Relaxed structures: GaSc on amorphous ZrO2

The learned potential PET-MAD made the oxide and the electrode by melting and quenching. DFT then relaxed the atoms toward forces of 0.1 eV/Å.

A periodic stack of oxide and electrode (Ga28O84Sc27Zr42), relaxed in r2SCAN:
181
Lattice="10.5 0 0 0 10.5 0 0 0 25.4145" pbc="T T T"
Zr 3.942 0.451 0.224
Zr 6.721 9.028 0.168
Zr 8.016 2.278 0.348
Zr 3.59 3.919 0.515
O 0.047 5.771 0.485
O 7.265 0.374 0.855
O 7.479 4.439 0.903
O 5.761 7.23 0.905
O 1.771 3.238 1.052
O 9.758 3.192 1.213
Zr 9.698 7.342 1.273
O 2.079 0.416 1.394
O 4.949 9.625 1.44
O 4.442 2.129 1.483
O 2.517 8.019 1.742
O 10.094 0.688 1.754
O 8.002 8.687 1.9
O 3.774 5.318 1.97
Zr 4.322 7.809 2.338
O 7.6 2.224 2.469
Zr 8.359 0.028 2.585
Zr 0.919 2.269 2.621
Zr 8.537 4.173 2.711
O 8.864 6.197 2.889
O 10.454 8.3 2.956
Zr 1.651 9.443 2.959
Zr 5.381 1.754 3.24
O 6.596 0.184 3.745
O 10.258 3.512 3.731
O 3.587 9.296 3.728
O 2.449 3.234 3.924
O 5.581 3.56 3.86
O 1.08 0.735 3.991
Zr 3.473 5.059 4.011
O 4.776 6.764 4.176
Zr 9.036 7.566 4.505
O 8.968 9.865 4.544
O 7.994 4.115 4.65
O 1.958 6.088 4.663
O 4.148 1.263 4.901
O 1.487 9.027 5.12
O 7.312 8.047 5.471
Zr 9.921 3.874 5.733
Zr 3.349 9.872 5.683
Zr 7.084 10.235 5.66
Zr 6.367 3.764 5.81
O 4.221 4.191 5.822
Zr 2.864 2.639 5.925
O 9.673 6.045 5.889
Zr 0.047 10.386 5.903
Zr 5.42 7.334 6.117
O 5.309 9.451 6.124
O 6.849 1.768 6.231
O 9.89 1.871 6.17
Zr 1.073 7.136 6.195
O 2.032 0.818 6.579
O 6.53 5.644 6.571
O 3.38 7.832 6.561
O 1.292 3.917 6.671
O 8.518 10.278 7.124
O 8.381 3.843 7.153
Sc 8.436 1.821 7.648
Sc 8.23 5.772 7.761
Ga 0.624 8.99 8.357
Sc 3.123 7.695 8.61
Sc 1.994 0.846 8.669
Sc 1.761 4.379 8.668
Sc 8.395 9.065 8.8
Ga 4.013 2.594 8.918
Ga 5.872 7.588 8.978
Ga 0.1 6.773 9.304
Ga 4.562 5.173 9.565
Sc 5.249 10.3 9.99
Ga 10.358 2.405 10.074
Ga 8.073 3.643 10.107
Ga 7.904 1.092 10.188
Sc 7.059 6.051 10.896
Sc 10.416 10.134 10.943
Ga 2.709 9.899 11.041
Ga 4.303 7.749 11.308
Sc 5.471 2.888 11.361
Ga 2.677 5.498 11.358
Sc 10.209 5.001 11.482
Ga 9.29 7.714 11.468
Sc 2.097 2.292 11.572
Ga 6.997 0.629 12.382
Ga 6.667 8.379 12.362
Ga 7.53 4.187 12.835
Sc 9.421 2.1 12.899
Sc 1.457 7.664 12.941
Sc 4.573 10.154 13.359
Ga 0.919 10.411 13.507
Sc 5.045 5.864 13.566
Ga 3.764 2.594 13.769
Sc 1.951 4.618 13.938
Sc 8.507 6.519 13.856
Sc 8.631 9.7 14.102
Sc 6.356 2.438 14.564
Ga 1.291 2.095 14.748
Ga 6.368 8.153 15
Ga 2.636 9.314 15.157
Ga 0.23 6.099 15.457
Ga 0.172 8.522 15.56
Sc 9.523 3.776 15.756
Ga 6.404 0.021 15.888
Ga 3.925 0.874 15.896
Ga 4.313 4.37 15.939
Ga 8.508 1.361 15.957
Ga 6.984 4.829 16.025
Sc 2.761 6.817 16.309
Ga 5.472 6.616 16.902
Sc 0.365 0.319 17.005
Sc 8.285 7.62 16.985
Sc 2.404 2.794 17.368
Sc 5.656 2.187 17.991
O 1.976 6.799 18.15
Sc 5.503 9.15 18.053
O 7.515 8.927 18.642
O 1.231 3.8 18.688
Zr 0.357 5.614 18.714
O 8.954 6.557 18.721
O 9.799 0.34 18.796
Zr 7.663 4.516 18.919
O 3.652 2.304 19.007
O 7.857 2.304 18.964
Zr 10.054 2.579 19.075
O 5.695 0.484 19.19
O 5.764 3.81 19.232
O 3.778 9.19 19.15
Zr 7.797 0.329 19.611
Zr 2.902 7.446 19.798
O 4.271 5.988 20.039
Zr 3.658 0.507 20.127
O 9.439 4.363 20.21
Zr 4 3.941 20.257
Zr 8.081 7.613 20.269
O 1.287 6.194 20.523
O 7.151 5.731 20.641
Zr 0.317 10.484 20.648
O 1.639 8.933 20.686
O 9.049 9.336 20.781
O 6.226 8.191 20.964
O 9.616 1.627 21.138
O 2.184 3.816 21.463
O 7.073 0.458 21.568
O 2.056 0.845 21.578
O 4.438 2.287 21.593
O 7.412 3.101 21.911
Zr 5.513 6.435 21.909
O 4.136 9.902 21.868
O 8.903 6.938 22.107
O 3.367 7.297 22.068
O 4.461 4.732 22.214
Zr 8.704 4.765 22.173
Zr 1.904 5.714 22.466
Zr 5.995 9.518 22.569
Zr 2.287 9.077 22.658
Zr 8.415 1.476 22.814
Zr 2.518 2.384 22.83
O 0.201 9.958 22.912
O 0.084 4.995 22.997
Zr 5.683 3.267 23.083
O 6.881 5.229 23.168
O 1.072 7.502 23.243
Zr 9.567 8.303 23.478
O 5.842 7.598 23.563
O 7.844 9.512 23.689
O 8.968 3.44 23.971
O 1.022 2.086 24.124
O 6.778 1.965 24.164
O 2.351 4.5 24.219
O 3.956 2.217 24.309
O 5.308 10.088 24.4
O 2.481 10.192 24.369
O 9.239 1.036 24.661
O 5.189 4.474 24.83
Zr 0.312 4.037 24.929
Zr 6.661 5.852 25.145
O 8.256 7.262 25.066
Zr 0.559 0.292 25.178
O 10.363 8.862 25.391

A periodic stack of oxide and electrode (Ga28O84Sc27Zr42), relaxed in r2SCAN:
181
Lattice="10.5 0 0 0 10.5 0 0 0 24.609" pbc="T T T"
Zr 7.937 2.482 0.05
Zr 2.184 5.687 0.137
O 0.657 0.859 0.388
Zr 2.074 2.351 0.555
O 6.249 4.61 0.631
O 4.233 6.654 0.587
O 6.63 8.529 0.566
O 8.399 0.589 0.657
O 6.038 1.826 0.693
O 8.101 6.56 1.012
O 2.007 7.62 0.954
O 9.358 9.001 1.458
O 2.609 4.184 1.633
Zr 4.856 3.661 1.705
O 3.394 1.397 1.851
Zr 9.029 4.931 1.891
O 0.491 5.683 1.872
Zr 5.221 0.368 1.972
O 8.558 2.848 1.982
O 4.031 9.082 2.011
Zr 9.868 0.664 2.072
Zr 0.503 7.915 2.394
O 0.982 2.136 2.521
Zr 7.626 8.078 2.525
O 5.957 6.985 2.625
Zr 3.912 7.188 2.711
O 0.905 9.938 2.819
O 6.757 9.939 2.954
O 5.611 2.35 3.06
O 4.543 5.027 3.184
O 7.539 4.888 3.315
Zr 1.411 4.094 3.475
Zr 2.374 0.783 3.595
O 9.382 7.397 3.555
O 9.94 4.076 3.723
O 2.04 7.549 3.675
O 9.075 1.091 3.861
O 4.369 0.3 4.249
O 2.895 2.676 4.234
Zr 8.076 3.005 4.236
Zr 6.104 5.87 4.519
O 7.063 7.929 4.634
O 4.333 7.152 4.762
Zr 4.854 2.417 5.072
O 1.896 5.156 5.061
Zr 6.316 9.922 5.05
O 6.708 1.367 5.24
O 6.221 3.879 5.238
O 1.327 0.526 5.347
Zr 2.392 6.943 5.654
Zr 9.821 0.673 5.802
Zr 8.873 7.57 5.767
O 9.282 2.648 5.933
O 7.824 5.859 5.903
O 8.336 9.708 5.94
O 0.402 7.69 6.009
O 3.816 2.001 6.86
O 2.642 8.891 6.93
O 5.752 9.593 6.948
Zr 2.335 0.531 7.246
Sc 7.46 5.199 7.742
Sc 9.916 3.026 7.816
Sc 0.826 8.245 7.966
Sc 4.364 8.581 7.991
Sc 7.525 10.012 8.053
Ga 4.785 5.695 8.155
Ga 10.245 0.373 8.508
Sc 3.914 3.014 8.646
Ga 7.243 2.547 8.702
Ga 2.301 5.805 8.721
Ga 8.704 7.703 8.667
Ga 10.186 5.643 8.79
Ga 6.425 7.301 9.593
Ga 3.581 0.048 9.749
Ga 1.54 1.841 9.674
Ga 8.97 4.07 10.319
Ga 5.783 1.485 10.411
Ga 1.273 7.172 10.663
Sc 6.269 4.306 10.78
Sc 0.34 9.752 10.833
Sc 4.115 6.623 10.874
Sc 8.673 1.388 11.034
Sc 1.31 4.249 11.111
Sc 8.771 6.868 11.298
Sc 5.716 9.463 11.433
Ga 2.891 9.093 11.927
Sc 3.224 1.61 12.036
Ga 4.059 4.283 12.566
Ga 0.507 1.854 12.75
Ga 8.322 9.508 12.784
Ga 0.552 6.239 12.907
Sc 9.08 4.029 13.113
Sc 6.176 2.007 13.247
Ga 6.544 5.151 13.468
Ga 6.389 7.818 13.528
Sc 0.489 9.585 13.802
Sc 3.6 7.002 13.921
Ga 4.239 10.318 13.871
Ga 8.837 1.327 14.161
Sc 1.772 4.073 14.423
Sc 8.953 7.032 14.554
Ga 2.109 1.281 14.779
Ga 4.737 4.239 15.227
Ga 1.157 6.959 15.312
Sc 7.384 3.219 15.837
Ga 4.918 8.79 15.754
Sc 7.556 9.878 15.762
Ga 9.759 4.577 15.963
Sc 6.319 6.44 15.999
Ga 2.344 9.403 15.996
Sc 4.397 1.419 16.261
Ga 10.221 8.928 16.387
Sc 0.118 1.654 16.688
Sc 3.315 6.692 17.228
O 7.027 3.245 17.853
O 5.595 6.349 17.895
O 7.509 9.873 17.855
O 3.215 4.783 18.012
Sc 9.865 6.795 17.954
O 4.719 2.063 18.251
Zr 5.207 4.359 18.271
O 0.434 0.247 18.43
O 1.473 6.744 18.42
Zr 5.842 8.424 18.403
Zr 6.699 1.151 18.469
O 0.424 2.951 18.473
O 3.781 8.095 18.657
Zr 8.782 3.694 18.925
Zr 1.861 8.851 18.983
Zr 1.53 4.729 19.145
O 8.244 7.683 19.146
Zr 9.224 9.719 19.126
O 8.702 1.565 19.263
O 9.996 5.261 19.252
O 5.446 10.211 19.535
O 7.216 5.013 19.775
O 2.533 0.205 19.911
Zr 0.989 1.609 19.889
O 2.67 2.84 20.059
Zr 4.204 1.362 20.2
O 0.089 8.548 20.18
O 6.393 2.053 20.388
O 4.727 4.989 20.367
O 5.788 7.627 20.503
O 7.82 10.009 20.663
O 2.157 5.399 20.906
Zr 7.739 6.744 20.874
O 2.453 7.939 21.005
O 10.271 0.647 21.18
O 0.646 3.359 21.347
O 8.546 3.533 21.262
Zr 6.275 3.969 21.378
Zr 3.943 6.635 21.35
Zr 8.248 1.424 21.531
Zr 6.036 9.379 21.623
O 9.507 6.285 21.726
O 4.467 2.826 21.835
O 4.583 0.24 21.93
Zr 2.613 3.692 22.12
Zr 0.655 7.773 22.053
O 6.54 5.616 22.527
Zr 10.014 4.479 22.646
O 7.412 8.032 22.636
O 6.786 2.681 22.945
O 4.696 7.971 22.907
O 7.027 0.174 23.01
O 2.25 1.642 23.01
O 3.422 5.439 23.025
Zr 0.666 0.375 23.069
O 9.919 9.131 23.056
O 9.375 1.816 23.221
O 1.942 9.206 23.275
Zr 5.04 1.57 23.446
O 0.76 6.272 23.421
O 1.297 3.9 23.89
Zr 8.185 9.321 24.152
O 3.907 3.02 24.418
O 9.031 4.269 24.417
Zr 6.292 6.488 24.454
Zr 3.547 8.704 24.451
O 4.481 10.457 24.585

A periodic stack of oxide and electrode (Ga28O84Sc27Zr42), relaxed in r2SCAN:
181
Lattice="10.5 0 0 0 10.5 0 0 0 24.9272" pbc="T T T"
O 4.657 2.587 0.141
Zr 7.09 5.864 0.541
Zr 3.726 7.428 0.476
Zr 8.858 9.309 0.549
O 2.7 0.632 0.608
Zr 10.004 4.251 0.563
O 8.692 2.454 0.731
O 4.928 9.111 0.75
O 1.179 2.871 0.785
O 0.876 5.471 1.142
O 2.038 8.397 1.08
O 0.114 0.13 1.206
Zr 6.595 2.437 1.2
O 5.214 6.292 1.282
O 7.318 7.967 1.46
O 9.912 8.028 1.684
O 8.682 5.465 1.845
O 5.465 0.898 1.861
O 3.354 4.051 1.998
O 6.395 4.34 1.961
O 8.022 10.387 1.995
Zr 1.991 10.115 2.276
Zr 1.147 6.933 2.43
Zr 9.538 1.414 2.501
Zr 6.059 9.55 2.526
O 3.344 6.955 2.671
O 10.038 3.422 2.831
Zr 4.647 5.225 2.983
O 7.587 2.233 3.152
Zr 1.813 3.267 3.232
Zr 8.446 7.425 3.167
O 1.121 1.224 3.356
Zr 7.991 4.241 3.445
O 3.853 9.94 3.386
O 1.766 5.225 3.803
O 1.597 8.708 3.751
O 10.277 6.808 3.898
O 5.786 8.011 3.957
O 3.538 2.392 4.053
O 5.929 4.252 4.329
O 9.368 0.768 4.401
O 6.294 0.08 4.487
O 7.944 5.967 4.49
Zr 3.595 8.049 4.491
O 8.448 8.656 4.767
Zr 4.356 0.913 5.012
O 4.074 5.872 5.035
Zr 7.792 1.589 5.367
O 8.474 3.574 5.362
O 1.376 3.22 5.465
Zr 0.567 1.157 5.581
Zr 0.001 7.893 5.612
Zr 2.048 5.28 5.805
Zr 6.637 8.904 5.838
O 2.189 7.548 5.982
O 4.436 9.249 5.982
O 2.662 0.773 6.235
O 5.719 2.202 6.15
Zr 5.307 4.402 6.221
Zr 8.616 5.339 6.427
O 0.447 9.764 6.366
O 0.196 5.862 6.485
O 7.53 0.037 6.725
O 6.606 5.826 6.87
O 3.41 4.282 7.074
O 9.074 7.62 7.109
Sc 2.45 9.339 7.274
Sc 2.177 2.538 7.437
Sc 9.309 9.681 7.826
Sc 6.669 1.481 8.134
Ga 9.733 1.925 8.226
Sc 10.404 6.618 8.524
Sc 6.664 6.194 8.93
Ga 8.582 4.228 8.997
Ga 6.505 8.986 9.024
Sc 3.566 4.569 9.211
Ga 4.163 1.899 9.368
Ga 0.772 4.056 9.491
Ga 4.236 7.399 9.502
Ga 3.405 9.929 9.946
Ga 8.654 8.179 10.091
Sc 1.347 1.446 10.314
Ga 5.754 0.389 10.513
Sc 0.856 8.862 10.572
Sc 8.494 0.443 10.851
Ga 1.737 6.145 10.932
Ga 9.519 2.986 11.034
Sc 6.536 3.359 10.951
Sc 9.353 5.839 11.376
Ga 3.816 2.92 11.647
Ga 3.254 8.118 11.772
Sc 6.231 8.509 12.04
Sc 4.459 5.671 12.139
Ga 9.385 8.431 12.522
Ga 0.264 0.201 12.662
Sc 3.321 0.323 12.726
Sc 1.506 3.824 12.733
Ga 6.286 1.081 12.935
Ga 7.154 5.249 13.096
Sc 1.228 7.131 13.59
Sc 8.81 2.479 13.666
Ga 8.137 10.134 13.876
Sc 5.307 3.402 14.014
Ga 9.744 5.122 14.007
Ga 4.093 7.998 14.083
Ga 1.095 1.521 14.67
Sc 8.027 7.537 14.716
Ga 3.202 5.086 14.772
Ga 5.608 6.147 15.189
Sc 5.535 9.879 15.344
Ga 2.742 9.903 15.382
Ga 6.746 1.863 15.791
Sc 3.598 1.973 16.037
Ga 10.217 6.637 16.038
Sc 0.968 4.107 16.079
Sc 8.017 4.565 16.185
Sc 0.124 9.653 16.195
Ga 9.53 2.021 16.451
Sc 2.59 7.271 16.498
Ga 7.944 10.138 16.571
Sc 8.226 7.264 17.894
O 3.279 1.886 18.043
O 1.421 4.134 18.119
O 0.681 9.985 18.191
Zr 2.822 10.303 18.177
O 7.961 5.136 18.258
O 4.431 9.009 18.331
O 2.18 7.705 18.466
O 4.231 5.578 18.599
Zr 9.888 3.958 18.783
Zr 3.28 3.788 18.937
O 6.333 7.308 19.016
Zr 9.694 0.858 19.074
O 9.697 7.415 19.141
O 7.764 0.203 19.28
O 8.438 2.636 19.334
Zr 3.922 7.349 19.544
Zr 6.209 9.431 19.453
O 5.492 3.488 19.594
Zr 6.369 5.347 19.553
Zr 0.709 8.379 19.869
O 5.3 0.607 20.041
O 0.415 2.269 20.059
O 2.427 9.914 20.213
Zr 6.766 1.91 20.254
O 10.197 10.019 20.587
O 2.58 4.198 20.78
O 10.048 4.651 20.754
O 4.82 8.599 20.948
O 2.341 7.454 21.078
O 4.822 5.968 21.207
O 7.278 8.801 21.241
O 7.504 5.53 21.324
Zr 0.943 3.348 21.688
O 8.104 0.933 21.753
O 10.075 7.793 21.89
O 6.758 2.934 22.05
Zr 3.081 9.401 22.008
Zr 8.946 9.589 22.123
Zr 9.495 5.94 22.2
Zr 2.963 5.885 22.441
Zr 5.997 4.712 22.635
O 1.011 5.263 22.71
Zr 5.961 8.336 22.732
O 4.791 10.112 23.046
O 4.11 4.261 23.053
O 1.682 10.232 23.123
O 2.115 2.496 23.273
O 3.765 7.755 23.28
Zr 8.09 2.082 23.415
O 10.04 2.862 23.375
O 6.198 6.528 23.684
O 7.774 8.759 23.754
O 9.499 0.202 23.853
O 9.016 5.593 24.146
Zr 0.902 1.132 24.317
O 6.939 3.97 24.386
O 6.715 1.081 24.495
O 2.947 5.734 24.572
Zr 3.016 3.677 24.83
Zr 4.644 0.531 24.862
